Relaxed surfaces of Pt3AsTe5 (P31m)

Miller indices refer to the conventional cell with roughly a = 6.9 Å, c = 5.3 Å. A slab's termination, or an adsorbate's site, needn't be the most stable one. Unless it was free, the lattice is the bulk crystal's, which may come from another functional.

A (0001) slab (2 As, 6 Pt and 10 Te atoms), relaxed in RPBE with the first 6 atoms held:
18
Lattice="6.9439 0 0 -3.472 6.0136 0 0 0 22.4056" pbc="T T F"
As 0 0 9.723
Te 3.472 2.005 9.916
Te 0 4.009 9.916
Te 4.671 0 12.489
Te 1.137 1.968 12.489
Te -2.335 4.045 12.489
Te 4.662 0 7.119
Te 1.141 1.976 7.119
Te -2.331 4.038 7.119
Pt 2.285 0 8.541
Pt -1.142 1.979 8.541
Pt 2.33 4.035 8.541
Pt 2.286 0 13.891
Pt -1.143 1.98 13.891
Pt 2.329 4.034 13.891
As 0 0 15.053
Te 3.472 2.005 15.312
Te 0 4.009 15.312

A (0001) slab (2 As, 6 Pt and 10 Te atoms), relaxed in RPBE with the first 9 atoms held:
18
Lattice="6.9439 0 0 -3.472 6.0136 0 0 0 22.4056" pbc="T T F"
Te 4.662 0 5.869
Te 1.141 1.976 5.869
Te -2.331 4.038 5.869
Pt 2.285 0 7.291
Pt -1.142 1.979 7.291
Pt 2.33 4.035 7.291
As 0 0 8.473
Te 3.472 2.005 8.666
Te 0 4.009 8.666
Te 4.671 0 11.531
Te 1.136 1.968 11.531
Te -2.336 4.046 11.531
Pt 2.286 0 12.924
Pt -1.143 1.979 12.924
Pt 2.329 4.034 12.924
As 0 0 14.087
Te 3.472 2.005 14.345
Te 0 4.009 14.345

A (0001) slab with H added as an adsorbate (2 As, 1 H, 6 Pt and 10 Te atoms), relaxed in RPBE with the first 9 atoms held:
19
Lattice="6.9439 0 0 -3.472 6.0136 0 0 0 22.4056" pbc="T T F"
Te 4.662 0 5.869
Te 1.141 1.976 5.869
Te -2.331 4.038 5.869
Pt 2.285 0 7.291
Pt -1.142 1.979 7.291
Pt 2.33 4.035 7.291
As 0 0 8.473
Te 3.472 2.005 8.666
Te 0 4.009 8.666
Te 4.63 0 11.444
Te 1.164 2.007 11.445
Te -2.308 4.006 11.445
Pt 2.309 0 12.861
Pt -1.148 1.996 12.861
Pt 2.324 4.018 12.861
As 0.003 0 13.9
Te 3.476 2.005 14.289
Te 0.004 4.009 14.289
H 0.005 0 15.449

A (0001) slab with H added as an adsorbate (2 As, 1 H, 6 Pt and 10 Te atoms), relaxed in RPBE with the first 9 atoms held:
19
Lattice="6.9439 0 0 -3.472 6.0136 0 0 0 22.4056" pbc="T T F"
Te 4.662 0 5.869
Te 1.141 1.976 5.869
Te -2.331 4.038 5.869
Pt 2.285 0 7.291
Pt -1.142 1.979 7.291
Pt 2.33 4.035 7.291
As 0 0 8.473
Te 3.472 2.005 8.666
Te 0 4.009 8.666
Te 4.775 0 11.477
Te 1.277 1.951 11.532
Te -2.195 4.062 11.532
Pt 2.509 0 12.94
Pt -1.039 1.974 12.894
Pt 2.433 4.04 12.894
H 1.32 0 14.259
As 6.594 0 14.311
Te 3.617 2.05 14.349
Te 0.145 3.964 14.349
